Relaxed point defects in NaScO2 (R-3m)

Each is one defect in a periodic cell, named by the atoms that it adds and removes. Nearby atoms may have rearranged, and its site needn't be the most stable one. Unless it was free, the lattice is the bulk crystal's, which may come from another functional.

One Sc vacancy (Na25O50Sc24, net moment 3 μB), relaxed in r2SCAN:
99
Lattice="-7.8911 -4.5559 5.3957 0 9.1119 5.3957 -7.8911 4.5559 -5.3957" pbc="T T T"
Sc -9.468 3.646 -2.683
Sc -6.315 3.646 -2.683
Sc -7.891 6.376 -2.683
O -12.632 1.819 -1.6
O -9.473 1.821 -1.587
O -6.309 1.821 -1.587
O -3.15 1.819 -1.6
O -11.051 4.553 -1.587
O -7.891 4.556 -1.577
O -4.732 4.553 -1.587
O -9.468 7.294 -1.587
O -6.314 7.294 -1.587
O -7.891 10.03 -1.6
Na -12.639 0 0
Na -9.465 0 0
Na -6.317 0 0
Na -3.143 0 0
Na 0 0 0
Na -11.102 2.702 -0.03
Na -4.68 2.702 -0.03
Na -1.572 2.722 0
Na -3.159 5.471 0
Na -4.733 8.197 0
Na -7.891 8.263 -0.03
Na -6.32 10.946 0
Na -7.891 2.776 0.059
Na -9.433 5.446 0.059
Na -6.35 5.446 0.059
O -9.613 3.562 1.523
O -6.169 3.562 1.523
O -7.891 6.544 1.523
O -14.206 0.91 1.605
O -11.057 0.905 1.595
O -7.891 0.912 1.588
O -4.725 0.905 1.595
O -1.576 0.91 1.605
O -12.636 3.639 1.595
O -3.146 3.639 1.595
O -11.047 6.378 1.588
O -4.735 6.378 1.588
O -9.47 9.123 1.595
O -6.312 9.123 1.595
O -7.891 11.848 1.605
Sc -11.046 -0.909 2.698
Sc -7.891 -0.914 2.682
Sc -4.736 -0.909 2.698
Sc -12.628 1.821 2.713
Sc -9.467 1.827 2.698
Sc -6.316 1.827 2.698
Sc -3.154 1.821 2.713
Sc -14.201 4.556 2.698
Sc -11.042 4.556 2.698
Sc -4.74 4.556 2.698
Sc -1.581 4.556 2.698
Sc -12.628 7.291 2.682
Sc -9.467 7.285 2.698
Sc -6.316 7.285 2.698
Sc -3.154 7.291 2.682
Sc -11.046 10.021 2.698
Sc -7.891 10.026 2.713
Sc -4.736 10.021 2.698
O -7.891 -2.736 3.791
O -9.47 -0.012 3.8
O -6.312 -0.012 3.8
O -11.047 2.734 3.808
O -4.735 2.734 3.808
O -12.636 5.472 3.8
O -3.146 5.472 3.8
O -14.206 8.202 3.791
O -11.057 8.207 3.8
O -7.891 8.2 3.808
O -4.725 8.207 3.8
O -1.576 8.202 3.791
O -7.891 2.567 3.873
O -9.613 5.55 3.873
O -6.169 5.55 3.873
Na -9.433 3.666 5.337
Na -6.35 3.666 5.337
Na -7.891 6.336 5.337
Na -6.32 -1.834 5.396
Na -7.891 0.849 5.426
Na -4.733 0.915 5.396
Na -3.159 3.641 5.396
Na -11.102 6.41 5.426
Na -4.68 6.41 5.426
Na -1.572 6.39 5.396
O -7.891 -0.918 6.995
O -9.468 1.818 6.983
O -6.314 1.818 6.983
O -11.051 4.559 6.983
O -7.891 4.556 6.973
O -4.732 4.559 6.983
O -12.632 7.293 6.995
O -9.473 7.291 6.983
O -6.309 7.291 6.983
O -3.15 7.293 6.995
Sc -7.891 2.736 8.078
Sc -9.468 5.466 8.078
Sc -6.315 5.466 8.078
